Relaxed point defects in In2CaI4 (Pnma)

Each is one defect in a periodic cell, named by the atoms that it adds and removes. Nearby atoms may have rearranged, and its site needn't be the most stable one. Unless it was free, the lattice is the bulk crystal's, which may come from another functional.

One I vacancy (Ca12I47In24, charge +1), relaxed in r2SCAN:
83
Lattice="0 -13.9044 0 -14.119 0 0 0 0 -17.133" pbc="T T T"
I -4.104 -12.75 -16.991
I -4.053 -8.093 -16.972
I -4.043 -3.497 -16.978
In -6.589 -10.41 -15.793
In -6.583 -1.184 -15.79
In -11.915 -8.121 -15.663
In -6.633 -5.791 -15.725
In -11.927 -3.465 -15.668
I -0.686 -10.45 -15.536
I -0.709 -5.796 -15.506
I -0.681 -1.147 -15.519
In -11.527 -12.754 -15.074
Ca -2.466 -12.748 -14.337
Ca -2.459 -8.142 -14.296
Ca -2.462 -3.455 -14.298
I -8.229 -8.13 -14.183
I -8.236 -3.455 -14.179
I -8.237 -12.756 -14.135
I -4.449 -10.438 -13.302
I -4.427 -5.803 -13.287
I -4.449 -1.153 -13.306
I -11.51 -10.464 -12.381
I -11.543 -5.788 -12.417
I -11.512 -1.124 -12.37
I -1.186 -12.756 -11.515
I -1.143 -8.122 -11.504
I -1.146 -3.469 -11.507
Ca -9.578 -8.092 -11.409
Ca -9.577 -3.496 -11.405
Ca -9.532 -12.745 -11.298
I -7.756 -5.798 -10.257
I -7.735 -10.399 -10.233
I -7.736 -1.188 -10.23
In -4.691 -12.742 -10.149
In -4.734 -8.087 -10.12
In -4.73 -3.497 -10.123
In -13.715 -10.441 -9.853
In -13.649 -5.796 -9.879
In -13.718 -1.156 -9.847
I -11.088 -8.145 -8.704
I -11.089 -3.445 -8.701
I -11.057 -12.748 -8.616
I -3.043 -10.427 -8.418
I -3.033 -5.791 -8.409
I -3.042 -1.154 -8.419
In -0.464 -12.739 -7.238
In -0.439 -8.098 -7.234
In -0.438 -3.478 -7.24
In -9.224 -10.408 -7.136
In -9.339 -5.793 -7.112
In -9.211 -1.18 -7.138
I -6.366 -12.745 -6.899
I -6.337 -8.097 -6.92
I -6.342 -3.493 -6.916
Ca -4.581 -10.418 -5.735
Ca -4.568 -5.796 -5.713
Ca -4.586 -1.17 -5.734
I -12.942 -5.788 -5.624
I -13.039 -10.432 -5.522
I -13.055 -1.14 -5.521
I -2.645 -12.748 -4.711
I -2.622 -8.109 -4.704
I -2.627 -3.48 -4.706
I -9.47 -7.961 -3.921
I -9.471 -3.618 -3.918
I -9.785 -12.744 -3.803
Ca -11.378 -10.144 -2.996
Ca -11.384 -1.438 -3
I -5.938 -10.428 -2.948
Ca -11.566 -5.79 -2.858
I -5.85 -5.794 -2.895
I -5.941 -1.161 -2.938
In -2.668 -10.384 -1.687
I -13.369 -8.11 -1.732
I -13.378 -3.473 -1.739
In -2.689 -1.208 -1.716
In -2.353 -5.799 -1.578
In -7.632 -12.742 -1.228
In -7.485 -8.067 -1.224
In -7.496 -3.522 -1.205
I -10.201 -10.477 -0.189
I -10.197 -1.111 -0.194
I -10.101 -5.79 -0.123

One I vacancy (Ca12I47In24, charge -1), relaxed in r2SCAN:
83
Lattice="0 -13.9044 0 -14.119 0 0 0 0 -17.133" pbc="T T T"
I -4.015 -8.094 -16.978
I -3.979 -3.457 -16.976
I -3.974 -12.754 -16.907
In -6.528 -10.447 -15.789
In -6.613 -5.747 -15.781
In -6.519 -1.156 -15.777
In -11.977 -12.716 -15.719
In -12.002 -8.114 -15.676
In -11.967 -3.489 -15.619
I -0.687 -10.407 -15.464
I -0.68 -5.782 -15.462
I -0.675 -1.146 -15.466
Ca -2.476 -8.094 -14.274
Ca -2.471 -3.46 -14.262
Ca -2.422 -12.739 -14.183
I -8.08 -8.1 -14.15
I -8.135 -12.746 -14.136
I -8.105 -3.425 -14.077
I -4.441 -5.762 -13.304
I -4.397 -10.436 -13.249
I -4.401 -1.131 -13.238
I -11.517 -10.255 -12.432
I -11.48 -5.741 -12.385
I -11.535 -1.161 -12.436
I -0.908 -12.668 -11.462
Ca -9.721 -12.642 -11.52
I -1.192 -8.083 -11.506
I -1.163 -3.462 -11.475
Ca -9.489 -8.005 -11.411
Ca -9.551 -3.425 -11.347
I -7.777 -10.461 -10.321
In -4.613 -8.071 -10.179
I -7.711 -5.708 -10.214
I -8.032 -0.946 -10.071
In -4.681 -3.484 -9.961
In -5.06 -12.797 -9.869
In -13.613 -1.092 -9.891
In -13.704 -5.813 -9.813
In -12.724 -11.171 -9.505
I -10.877 -8.146 -8.646
I -11.054 -3.44 -8.611
I -3.11 -10.453 -8.45
I -3.014 -5.812 -8.409
I -2.928 -1.111 -8.365
In -0.185 -8.733 -8.306
In -9.943 -11.159 -7.701
In -10.701 -0.339 -7.683
In -0.537 -12.646 -7.361
In -0.315 -3.63 -7.195
I -6.413 -8.075 -6.893
I -6.319 -3.437 -6.897
I -6.355 -12.756 -6.816
In -9.437 -5.771 -6.789
I -12.715 -10.583 -5.734
Ca -4.625 -10.355 -5.727
Ca -4.586 -5.808 -5.733
Ca -4.531 -1.156 -5.701
I -12.821 -5.881 -5.618
I -13.127 -1.144 -5.507
I -2.573 -12.665 -4.781
I -2.652 -8.116 -4.671
I -2.587 -3.51 -4.71
I -9.596 -8.092 -3.77
I -9.621 -3.449 -3.769
I -9.582 -12.799 -3.733
I -5.889 -10.454 -2.871
Ca -11.53 -10.439 -2.867
I -5.891 -5.746 -2.9
I -5.806 -1.138 -2.874
Ca -11.596 -5.781 -2.819
Ca -11.575 -1.16 -2.799
In -2.475 -5.837 -1.76
I -13.388 -12.719 -1.682
In -2.506 -10.38 -1.732
I -13.387 -8.14 -1.714
I -13.416 -3.47 -1.657
In -2.408 -1.137 -1.582
In -7.548 -12.772 -1.208
In -7.538 -8.091 -1.23
In -7.524 -3.44 -1.235
I -10.094 -10.413 -0.102
I -10.124 -5.771 -0.073
I -10.122 -1.16 -0.053

One I vacancy (Ca12I47In24, charge -2, atomic moments summing to 0.4 μB), relaxed in r2SCAN:
83
Lattice="0 -13.9044 0 -14.119 0 0 0 0 -17.133" pbc="T T T"
I -4.054 -8.104 -17.013
I -4.016 -3.439 -16.992
I -3.992 -12.768 -16.907
In -6.568 -10.475 -15.8
In -6.637 -5.739 -15.804
In -6.597 -1.145 -15.758
In -11.968 -12.715 -15.661
In -12.012 -8.125 -15.637
In -11.968 -3.501 -15.561
I -0.7 -10.421 -15.462
I -0.705 -5.785 -15.485
I -0.69 -1.156 -15.456
Ca -2.508 -8.1 -14.315
Ca -2.503 -3.469 -14.272
Ca -2.429 -12.752 -14.175
I -8.107 -8.098 -14.198
I -8.202 -12.74 -14.133
I -8.17 -3.434 -14.092
I -4.489 -5.785 -13.359
I -4.43 -10.444 -13.3
I -4.45 -1.131 -13.265
I -11.5 -10.265 -12.442
I -11.505 -5.716 -12.366
I -11.542 -1.13 -12.392
I -1.243 -8.089 -11.554
I -0.985 -12.709 -11.457
I -1.3 -3.532 -11.485
Ca -9.705 -12.615 -11.428
Ca -9.507 -7.974 -11.448
Ca -9.582 -3.411 -11.314
I -7.69 -10.395 -10.4
I -7.708 -5.692 -10.271
In -4.579 -8.071 -10.136
In -4.529 -3.539 -10.077
I -7.964 -0.939 -10.141
In -4.946 -12.81 -9.929
In -13.555 -1.079 -9.805
In -13.823 -5.961 -9.571
In -12.427 -11.513 -9.411
In -13.986 -9 -8.553
I -10.783 -8.076 -8.643
I -10.992 -3.322 -8.552
I -3.068 -10.43 -8.41
I -3.004 -1.152 -8.37
I -2.962 -5.848 -8.348
In -10.793 -13.775 -7.809
In -9.386 -10.844 -7.539
In -0.558 -12.65 -7.445
In -0.198 -3.513 -7.296
I -6.381 -8.092 -6.9
I -6.327 -3.476 -6.864
I -6.331 -12.762 -6.845
In -9.48 -5.641 -6.805
I -12.599 -10.686 -5.774
Ca -4.618 -10.375 -5.71
Ca -4.591 -5.807 -5.71
Ca -4.557 -1.192 -5.688
I -12.812 -5.859 -5.639
I -13.193 -1.133 -5.462
I -2.675 -12.695 -4.674
I -2.623 -3.52 -4.667
I -2.697 -8.125 -4.598
I -9.612 -8.089 -3.758
I -9.575 -12.809 -3.704
I -9.638 -3.457 -3.731
I -5.95 -10.454 -2.881
Ca -11.545 -10.449 -2.883
I -5.94 -5.754 -2.898
I -5.876 -1.148 -2.872
Ca -11.622 -5.786 -2.826
Ca -11.607 -1.163 -2.815
In -2.552 -10.412 -1.755
In -2.509 -5.808 -1.764
I -13.401 -12.712 -1.674
I -13.409 -8.154 -1.739
I -13.43 -3.481 -1.653
In -2.445 -1.129 -1.653
In -7.569 -12.774 -1.186
In -7.567 -8.091 -1.223
In -7.549 -3.442 -1.212
I -10.129 -10.409 -0.101
I -10.165 -5.778 -0.069
I -10.169 -1.168 -0.048

One Ca vacancy (Ca11I48In24, charge -2), relaxed in r2SCAN:
83
Lattice="0 -13.9044 0 -14.119 0 0 0 0 -17.133" pbc="T T T"
I -4.012 -8.111 -17.058
I -4.003 -3.479 -17.063
I -4.014 -12.743 -17.044
In -6.568 -5.795 -15.913
In -6.668 -10.521 -15.846
In -6.663 -1.071 -15.849
I -0.711 -10.416 -15.49
I -0.714 -5.798 -15.466
I -0.711 -1.173 -15.491
In -11.707 -8.143 -15.372
In -11.701 -3.434 -15.377
In -11.243 -12.747 -14.865
Ca -2.512 -12.747 -14.327
Ca -2.539 -8.118 -14.324
Ca -2.536 -3.474 -14.326
I -8.214 -8.095 -14.219
I -8.214 -3.498 -14.22
I -8.092 -12.754 -14.085
I -4.501 -5.795 -13.37
I -4.464 -10.434 -13.32
I -4.46 -1.16 -13.322
I -11.553 -10.223 -12.496
I -11.553 -1.362 -12.492
I -11.48 -5.793 -12.408
I -1.03 -12.746 -11.628
I -1.171 -8.084 -11.557
I -1.173 -3.503 -11.556
Ca -9.514 -8.132 -11.396
Ca -9.514 -3.451 -11.397
I -7.657 -10.286 -10.152
I -7.759 -5.79 -10.183
I -7.656 -1.299 -10.155
In -5.144 -12.745 -10.061
In -13.573 -10.437 -9.996
In -4.977 -8.144 -9.976
In -4.972 -3.438 -9.978
In -13.571 -1.15 -9.99
In -13.734 -5.794 -9.925
I -11.056 -12.744 -8.903
I -11.093 -8.1 -8.706
I -11.093 -3.488 -8.71
I -3.1 -10.451 -8.487
I -3.101 -1.132 -8.483
I -2.981 -5.787 -8.339
In -0.279 -12.736 -7.371
In -0.504 -8.142 -7.316
In -0.506 -3.433 -7.313
In -9.387 -1.047 -7.252
In -9.383 -10.539 -7.247
In -9.455 -5.792 -6.979
I -6.383 -12.753 -6.871
I -6.339 -8.07 -6.814
I -6.337 -3.523 -6.811
Ca -4.527 -10.435 -5.733
Ca -4.527 -1.155 -5.731
I -12.974 -10.432 -5.626
I -12.985 -5.788 -5.649
Ca -4.495 -5.794 -5.646
I -12.969 -1.143 -5.629
I -2.595 -12.745 -4.755
I -2.568 -8.145 -4.699
I -2.573 -3.441 -4.689
I -9.691 -12.739 -3.805
I -9.709 -8.112 -3.835
I -9.706 -3.462 -3.836
I -5.993 -10.443 -2.999
I -5.986 -1.135 -2.995
I -5.986 -5.791 -2.943
Ca -11.65 -10.435 -2.819
Ca -11.651 -5.787 -2.849
Ca -11.65 -1.147 -2.82
I -13.496 -12.744 -1.744
I -13.453 -8.101 -1.685
I -13.458 -3.479 -1.677
In -2.147 -10.438 -1.485
In -2.187 -5.799 -1.466
In -2.153 -1.145 -1.486
In -7.556 -12.742 -1.325
In -7.585 -8.138 -1.293
In -7.583 -3.442 -1.292
I -10.09 -5.787 -0.174
I -10.139 -10.431 -0.096
I -10.132 -1.151 -0.102

One In vacancy (Ca12I48In23, charge -1), relaxed in r2SCAN:
83
Lattice="0 -13.9044 0 -14.119 0 0 0 0 -17.133" pbc="T T T"
I -4.004 -12.745 -17.014
I -4.041 -8.105 -17.006
I -4.03 -3.487 -17.02
In -6.619 -5.793 -15.855
In -6.621 -10.442 -15.809
In -6.624 -1.142 -15.803
In -11.788 -8.254 -15.644
In -11.771 -3.329 -15.637
I -0.714 -10.416 -15.477
I -0.716 -5.798 -15.465
I -0.709 -1.176 -15.474
Ca -2.478 -12.75 -14.305
Ca -2.518 -8.109 -14.302
Ca -2.518 -3.481 -14.309
I -8.193 -8.106 -14.155
I -8.202 -3.474 -14.153
I -8.006 -12.744 -14.059
I -4.429 -10.428 -13.27
I -4.481 -5.79 -13.277
I -4.436 -1.166 -13.271
I -11.52 -10.403 -12.362
I -11.514 -5.792 -12.368
I -11.521 -1.179 -12.354
I -1.141 -12.751 -11.507
I -1.142 -8.109 -11.522
I -1.143 -3.481 -11.523
Ca -9.587 -12.743 -11.42
Ca -9.563 -8.109 -11.381
Ca -9.567 -3.476 -11.376
I -7.755 -10.429 -10.214
I -7.747 -5.79 -10.208
I -7.762 -1.155 -10.205
In -4.78 -12.743 -10.134
In -4.781 -8.12 -10.117
In -4.781 -3.464 -10.117
In -13.666 -10.429 -9.872
In -13.677 -5.799 -9.877
In -13.664 -1.172 -9.871
I -11.061 -12.746 -8.675
I -11.055 -8.099 -8.652
I -11.049 -3.496 -8.644
I -3.062 -5.785 -8.461
I -3.062 -10.426 -8.44
I -3.064 -1.16 -8.446
In -0.441 -8.11 -7.266
In -0.442 -3.473 -7.267
In -0.441 -12.74 -7.248
In -9.339 -10.429 -7.009
In -9.309 -5.798 -6.983
In -9.336 -1.16 -7.008
I -6.366 -12.742 -6.916
I -6.359 -8.111 -6.91
I -6.363 -3.476 -6.909
Ca -4.57 -10.427 -5.719
Ca -4.545 -5.793 -5.731
Ca -4.573 -1.156 -5.718
I -12.968 -10.411 -5.627
I -13.008 -5.796 -5.591
I -12.965 -1.171 -5.633
I -2.628 -12.742 -4.756
I -2.597 -8.12 -4.75
I -2.603 -3.465 -4.748
I -9.671 -12.742 -3.874
I -9.684 -8.1 -3.871
I -9.688 -3.481 -3.876
I -5.965 -10.435 -2.972
I -5.902 -5.792 -2.98
I -5.983 -1.146 -2.981
Ca -11.615 -10.443 -2.827
Ca -11.61 -5.791 -2.836
Ca -11.617 -1.14 -2.832
I -13.514 -12.747 -1.862
I -13.408 -8.117 -1.672
I -13.411 -3.47 -1.673
In -2.192 -10.442 -1.464
In -2.317 -5.797 -1.499
In -2.163 -1.139 -1.462
In -7.595 -12.745 -1.282
In -7.563 -8.138 -1.326
In -7.561 -3.444 -1.316
I -10.066 -10.452 -0.169
I -10.062 -1.128 -0.176
I -10.121 -5.791 -0.125

One interstitial I atom (Ca12I49In24, charge +1), loosely relaxed in r2SCAN:
85
Lattice="0 -13.9044 0 -14.119 0 0 0 0 -17.133" pbc="T T T"
I -3.97 -12.743 -17.039
I -4.087 -8.151 -16.938
I -4.096 -3.448 -16.946
In -6.699 -10.407 -15.775
In -6.575 -5.794 -15.846
In -6.709 -1.183 -15.784
In -11.828 -12.742 -15.482
I -0.712 -10.391 -15.452
In -11.871 -8.068 -15.473
In -11.916 -3.515 -15.483
I -0.721 -1.2 -15.461
I -0.783 -5.795 -15.408
Ca -2.455 -12.747 -14.356
Ca -2.551 -8.104 -14.261
Ca -2.558 -3.487 -14.267
I -8.296 -12.749 -14.184
I -8.207 -8.101 -14.202
I -8.19 -3.485 -14.192
I -4.471 -10.487 -13.294
I -4.515 -5.798 -13.258
I -4.473 -1.104 -13.301
I -11.55 -5.791 -12.478
I -11.546 -10.424 -12.419
I -11.547 -1.166 -12.414
I -1.114 -12.758 -11.567
I -1.2 -8.16 -11.501
Ca -9.583 -8.092 -11.453
Ca -9.583 -3.497 -11.453
I -1.194 -3.431 -11.513
Ca -9.59 -12.745 -11.387
In -4.287 -12.751 -10.557
I -7.797 -10.4 -10.256
I -7.807 -1.187 -10.257
I -7.788 -5.796 -10.214
In -4.802 -8.132 -10.052
In -4.806 -3.455 -10.048
In -13.628 -10.409 -9.859
In -13.801 -5.797 -9.936
In -13.626 -1.19 -9.861
I -11.23 -7.975 -8.836
I -11.22 -3.628 -8.834
I -11.068 -12.741 -8.668
I -2.942 -10.394 -8.411
I -3.104 -5.788 -8.421
I -2.925 -1.192 -8.409
I -5.863 -12.742 -7.337
In -0.465 -8.066 -7.252
In -0.465 -3.519 -7.257
In -0.408 -12.746 -7.233
In -9.506 -10.156 -7.198
In -9.521 -1.433 -7.189
In -9.47 -5.804 -7.036
I -6.321 -8.178 -6.846
I -6.327 -3.41 -6.845
Ca -4.375 -10.343 -5.656
Ca -4.6 -5.793 -5.688
Ca -4.38 -1.241 -5.659
I -12.94 -10.388 -5.6
I -12.902 -5.795 -5.611
I -12.945 -1.194 -5.599
I -7.985 -12.751 -5.359
I -2.541 -12.745 -4.668
I -2.536 -8.021 -4.672
I -2.543 -3.564 -4.678
I -9.73 -8.14 -3.78
I -9.734 -3.433 -3.783
I -9.99 -12.745 -3.246
I -5.834 -10.396 -2.911
I -5.994 -5.789 -2.921
I -5.823 -1.181 -2.9
Ca -11.642 -5.789 -2.791
Ca -11.86 -10.233 -2.705
Ca -11.867 -1.346 -2.699
I -13.506 -12.739 -1.64
I -13.567 -7.97 -1.58
I -13.581 -3.615 -1.587
In -2.274 -10.38 -1.496
In -2.423 -5.8 -1.488
In -2.302 -1.21 -1.508
In -7.594 -8.11 -1.27
In -7.601 -3.471 -1.274
In -7.16 -12.738 -1.091
I -10.224 -10.378 -0.054
I -10.131 -5.778 -0.093
I -10.234 -1.214 -0.043

One interstitial I atom (Ca12I49In24, charge -1), relaxed in r2SCAN:
85
Lattice="0 -13.9044 0 -14.119 0 0 0 0 -17.133" pbc="T T T"
I -4 -12.651 -16.965
I -4.014 -8.087 -17.019
I -4.038 -3.447 -16.889
In -12.421 -3.252 -16.166
In -6.578 -10.372 -15.849
In -11.771 -12.664 -15.657
I -0.51 -10.287 -15.566
In -6.409 -1.105 -15.553
I -0.661 -5.715 -15.519
I -0.733 -1.054 -15.544
In -6.906 -5.377 -15.408
In -11.313 -7.421 -15.127
I -9.934 -4.428 -14.552
Ca -2.373 -8.088 -14.372
Ca -2.287 -12.522 -14.337
Ca -2.443 -3.399 -14.219
I -8.171 -12.691 -14.108
I -8.138 -8.118 -13.982
I -4.372 -10.355 -13.347
I -4.215 -5.873 -13.209
I -4.082 -0.846 -13.185
I -6.908 -3.159 -13.09
I -11.483 -1.148 -12.39
I -11.483 -10.445 -12.345
I -11.736 -6.172 -11.871
I -0.933 -12.691 -11.552
I -1.217 -8.202 -11.48
Ca -9.635 -3.605 -11.541
I -0.958 -3.533 -11.529
Ca -9.582 -12.779 -11.346
Ca -9.539 -8.256 -11.171
In -4.524 -8.134 -10.392
I -7.703 -10.54 -10.152
I -7.802 -5.844 -10.121
In -5.154 -3.485 -10.068
In -4.985 -12.826 -10.019
I -7.9 -1.172 -9.991
In -13.589 -1.174 -9.882
In -13.605 -10.467 -9.81
In -13.867 -5.882 -9.62
I -11.137 -12.729 -8.663
I -11.123 -3.522 -8.746
I -3.107 -10.505 -8.482
I -3.182 -5.805 -8.465
I -3.13 -1.184 -8.469
I -11.019 -8.268 -8.44
In -0.607 -3.432 -7.384
In -0.526 -12.783 -7.343
In -0.526 -8.248 -7.275
In -9.376 -5.81 -7.022
In -9.565 -1.21 -6.967
In -9.254 -10.504 -6.858
I -6.403 -12.79 -6.837
I -6.45 -8.179 -6.842
I -6.467 -3.497 -6.815
Ca -4.575 -10.459 -5.757
I -13.125 -5.8 -5.795
Ca -4.656 -5.85 -5.739
I -13.03 -1.168 -5.69
Ca -4.6 -1.195 -5.725
I -13.125 -10.523 -5.563
I -2.621 -12.798 -4.766
I -2.672 -3.525 -4.788
I -2.667 -8.13 -4.744
I -9.712 -8.253 -4.058
I -9.695 -3.45 -3.928
I -9.674 -12.714 -3.828
Ca -11.692 -5.867 -3.138
I -5.87 -10.54 -2.988
I -5.92 -5.771 -2.915
I -5.896 -1.169 -2.897
Ca -11.641 -1.135 -2.936
Ca -11.684 -10.412 -2.823
I -13.589 -3.495 -2.144
I -13.54 -8.061 -1.866
I -13.45 -12.768 -1.698
In -2.589 -1.106 -1.65
In -2.242 -10.344 -1.586
In -2.425 -5.764 -1.59
In -7.53 -8.194 -1.419
In -7.594 -12.738 -1.257
In -7.644 -3.522 -1.259
I -9.957 -5.984 -0.673
I -10.103 -1.135 -0.225
I -10.143 -10.354 -0.12

One interstitial Ca atom (Ca13I48In24, charge +2), relaxed in r2SCAN:
85
Lattice="0 -13.9044 0 -14.119 0 0 0 0 -17.133" pbc="T T T"
I -3.927 -12.777 -16.974
I -3.936 -8.106 -16.969
I -4.072 -3.49 -17.042
In -11.498 -3.473 -16.213
In -6.559 -10.44 -15.778
In -6.602 -5.851 -15.841
In -6.595 -1.124 -15.844
In -11.841 -8.161 -15.652
In -11.825 -12.692 -15.631
I -0.658 -10.44 -15.403
I -0.729 -5.628 -15.248
I -0.728 -1.348 -15.248
I -8.266 -12.753 -14.22
Ca -2.493 -12.753 -14.219
I -8.264 -8.128 -14.219
Ca -2.493 -8.128 -14.217
I -8.215 -3.483 -14.23
Ca -2.916 -3.489 -14.22
Ca -13.26 -3.486 -13.547
I -4.444 -10.441 -13.256
I -4.58 -5.916 -13.236
I -4.581 -1.065 -13.241
I -11.509 -10.436 -12.437
I -11.494 -5.741 -12.366
I -11.499 -1.227 -12.364
I -1.087 -12.796 -11.483
I -1.09 -8.09 -11.475
I -1.33 -3.493 -11.451
Ca -9.516 -12.683 -11.408
Ca -9.514 -8.191 -11.407
Ca -9.407 -3.483 -11.362
I -7.719 -10.439 -10.213
I -7.745 -5.864 -10.215
I -7.744 -1.103 -10.218
In -4.776 -12.735 -10.072
In -4.778 -8.137 -10.08
In -5.019 -3.483 -9.964
In -13.638 -10.446 -9.875
In -13.686 -5.909 -9.621
In -13.693 -1.076 -9.619
I -11.099 -12.771 -8.742
I -11.096 -8.116 -8.738
I -11.039 -3.49 -8.709
I -3.077 -5.781 -8.47
I -3.071 -1.185 -8.466
I -3 -10.432 -8.424
In -0.508 -12.696 -7.233
In -0.515 -8.17 -7.232
In -0.466 -3.49 -7.222
In -9.399 -10.446 -6.977
In -9.402 -5.826 -6.983
In -9.404 -1.162 -6.987
I -6.371 -12.735 -6.905
I -6.379 -8.147 -6.906
I -6.415 -3.482 -6.886
Ca -4.586 -5.825 -5.796
Ca -4.573 -1.148 -5.791
Ca -4.553 -10.438 -5.743
I -12.962 -5.815 -5.661
I -12.971 -1.156 -5.659
I -12.988 -10.43 -5.626
I -2.626 -3.492 -4.757
I -2.585 -12.767 -4.738
I -2.592 -8.106 -4.74
I -9.627 -12.7 -3.854
I -9.631 -8.162 -3.855
I -9.629 -3.474 -3.9
I -5.868 -5.837 -2.977
I -5.847 -1.121 -2.97
I -5.813 -10.431 -2.925
Ca -11.579 -5.819 -2.935
Ca -11.581 -1.132 -2.937
Ca -11.642 -10.431 -2.833
In -2.577 -5.827 -1.825
In -2.554 -1.16 -1.815
I -13.4 -12.79 -1.65
I -13.399 -8.071 -1.651
I -13.326 -3.476 -1.692
In -2.185 -10.44 -1.472
In -7.442 -3.471 -1.375
In -7.435 -12.68 -1.333
In -7.442 -8.183 -1.334
I -10.002 -5.818 -0.249
I -10.004 -1.13 -0.247
I -10.113 -10.43 -0.122

One interstitial In atom (Ca12I48In25, charge +3), loosely relaxed in r2SCAN:
85
Lattice="0 -13.9044 0 -14.119 0 0 0 0 -17.133" pbc="T T T"
I -4.053 -3.479 -17.114
I -3.945 -12.796 -16.935
I -3.948 -8.069 -16.931
In -11.104 -3.467 -16.029
In -6.501 -5.874 -15.856
In -6.502 -1.077 -15.863
In -6.559 -10.429 -15.76
In -11.981 -12.58 -15.551
In -12.004 -8.262 -15.582
I -0.701 -10.431 -15.399
I -0.678 -5.666 -15.35
I -0.676 -1.288 -15.346
I -8.503 -3.477 -14.294
Ca -2.795 -3.474 -14.336
I -8.168 -12.75 -14.204
Ca -2.521 -12.757 -14.172
I -8.156 -8.109 -14.201
Ca -2.519 -8.108 -14.168
In -13.086 -3.487 -13.981
I -4.446 -10.43 -13.239
I -4.523 -5.805 -13.233
I -4.534 -1.152 -13.236
I -11.493 -10.429 -12.463
I -11.538 -5.732 -12.378
I -11.539 -1.22 -12.378
I -0.852 -3.482 -11.805
I -1.064 -12.8 -11.483
I -1.055 -8.064 -11.482
Ca -9.499 -12.681 -11.43
Ca -9.496 -8.178 -11.431
Ca -9.507 -3.476 -11.307
I -7.725 -10.43 -10.2
I -7.764 -5.827 -10.23
I -7.764 -1.124 -10.23
In -4.769 -12.738 -10.053
In -4.78 -8.121 -10.05
In -13.648 -10.435 -9.884
In -5.095 -3.476 -9.946
In -13.592 -5.92 -9.605
In -13.589 -1.041 -9.614
I -11.095 -12.768 -8.761
I -11.094 -8.095 -8.764
I -11.055 -3.477 -8.633
I -3.048 -5.731 -8.514
I -3.049 -1.219 -8.506
I -3 -10.423 -8.416
In -0.499 -12.691 -7.217
In -0.504 -8.162 -7.216
In -0.462 -3.473 -7.217
In -9.412 -10.43 -7.016
I -6.385 -12.728 -6.913
I -6.389 -8.133 -6.908
In -9.413 -5.826 -6.926
I -6.445 -3.477 -6.865
In -9.397 -1.128 -6.941
Ca -4.579 -5.809 -5.828
Ca -4.579 -1.145 -5.823
Ca -4.577 -10.429 -5.747
I -12.957 -10.424 -5.624
I -12.974 -5.801 -5.608
I -12.978 -1.146 -5.607
I -2.612 -12.755 -4.739
I -2.612 -8.1 -4.739
I -2.642 -3.48 -4.749
I -9.646 -12.734 -3.76
I -9.645 -8.11 -3.759
I -9.673 -3.468 -3.817
I -5.873 -5.844 -2.986
I -5.875 -1.096 -2.985
I -5.849 -10.426 -2.9
Ca -11.635 -5.799 -2.87
Ca -11.638 -1.14 -2.871
Ca -11.644 -10.425 -2.808
In -2.568 -5.847 -1.894
In -2.568 -1.112 -1.897
I -13.43 -12.763 -1.616
I -13.43 -8.086 -1.62
In -2.224 -10.437 -1.48
I -13.217 -3.468 -1.382
In -7.368 -3.469 -1.39
In -7.44 -12.647 -1.299
In -7.426 -8.192 -1.305
I -10.133 -10.421 -0.068
I -10.076 -5.822 -0.088
I -10.072 -1.117 -0.09

One interstitial In atom (Ca12I48In25, charge +1), relaxed in r2SCAN:
85
Lattice="0 -13.9044 0 -14.119 0 0 0 0 -17.133" pbc="T T T"
I -4.011 -12.71 -17.016
I -4.004 -8.144 -17.02
I -4.115 -3.479 -17.038
In -11.275 -3.471 -16.064
In -6.611 -5.854 -15.855
In -6.618 -1.095 -15.857
In -6.632 -10.428 -15.831
In -11.881 -12.706 -15.653
In -11.844 -8.138 -15.644
I -0.862 -5.768 -15.489
I -0.863 -1.184 -15.487
I -0.701 -10.43 -15.44
Ca -2.563 -12.725 -14.261
Ca -2.562 -8.131 -14.266
Ca -2.775 -3.474 -14.273
I -8.25 -12.734 -14.198
I -8.261 -8.12 -14.2
I -8.253 -3.476 -14.236
In -13.286 -3.489 -13.684
I -4.51 -10.425 -13.272
I -4.574 -5.845 -13.277
I -4.576 -1.109 -13.277
I -11.494 -10.428 -12.424
I -11.452 -5.844 -12.31
I -11.456 -1.112 -12.303
I -1.118 -12.786 -11.535
I -1.114 -8.082 -11.542
Ca -9.507 -12.682 -11.376
Ca -9.505 -8.18 -11.373
Ca -9.488 -3.476 -11.374
I -1.444 -3.479 -11.381
I -7.717 -10.43 -10.194
I -7.755 -5.813 -10.221
I -7.751 -1.14 -10.218
In -4.814 -12.745 -10.09
In -4.819 -8.112 -10.091
In -4.94 -3.476 -9.991
In -13.652 -10.436 -9.91
In -13.695 -5.869 -9.742
In -13.677 -1.104 -9.743
I -11.092 -12.75 -8.707
I -11.094 -8.117 -8.71
I -11.064 -3.481 -8.701
I -3.029 -10.426 -8.474
I -3.065 -5.785 -8.452
I -3.065 -1.164 -8.451
In -0.512 -12.714 -7.267
In -0.51 -8.144 -7.263
In -0.498 -3.474 -7.247
In -9.398 -5.808 -6.994
In -9.387 -1.15 -6.996
I -6.365 -12.737 -6.906
In -9.433 -10.429 -6.915
I -6.364 -8.116 -6.906
I -6.381 -3.474 -6.87
Ca -4.539 -10.426 -5.776
Ca -4.562 -5.805 -5.751
I -12.987 -5.8 -5.669
I -12.991 -1.151 -5.666
Ca -4.561 -1.143 -5.75
I -13.006 -10.427 -5.635
I -2.587 -12.744 -4.74
I -2.585 -8.108 -4.741
I -2.613 -3.476 -4.726
I -9.659 -12.704 -3.903
I -9.655 -8.148 -3.9
I -9.643 -3.471 -3.915
I -5.872 -10.421 -3.009
I -5.887 -5.824 -2.959
I -5.878 -1.115 -2.956
Ca -11.642 -10.424 -2.863
Ca -11.601 -5.799 -2.94
Ca -11.599 -1.151 -2.94
I -13.415 -12.776 -1.692
I -13.415 -8.076 -1.686
I -13.334 -3.473 -1.686
In -2.432 -5.806 -1.641
In -2.42 -1.15 -1.622
In -2.187 -10.432 -1.526
In -7.449 -12.669 -1.365
In -7.451 -8.179 -1.355
In -7.472 -3.465 -1.383
I -9.97 -5.95 -0.31
I -9.978 -0.986 -0.302
I -10.15 -10.427 -0.138
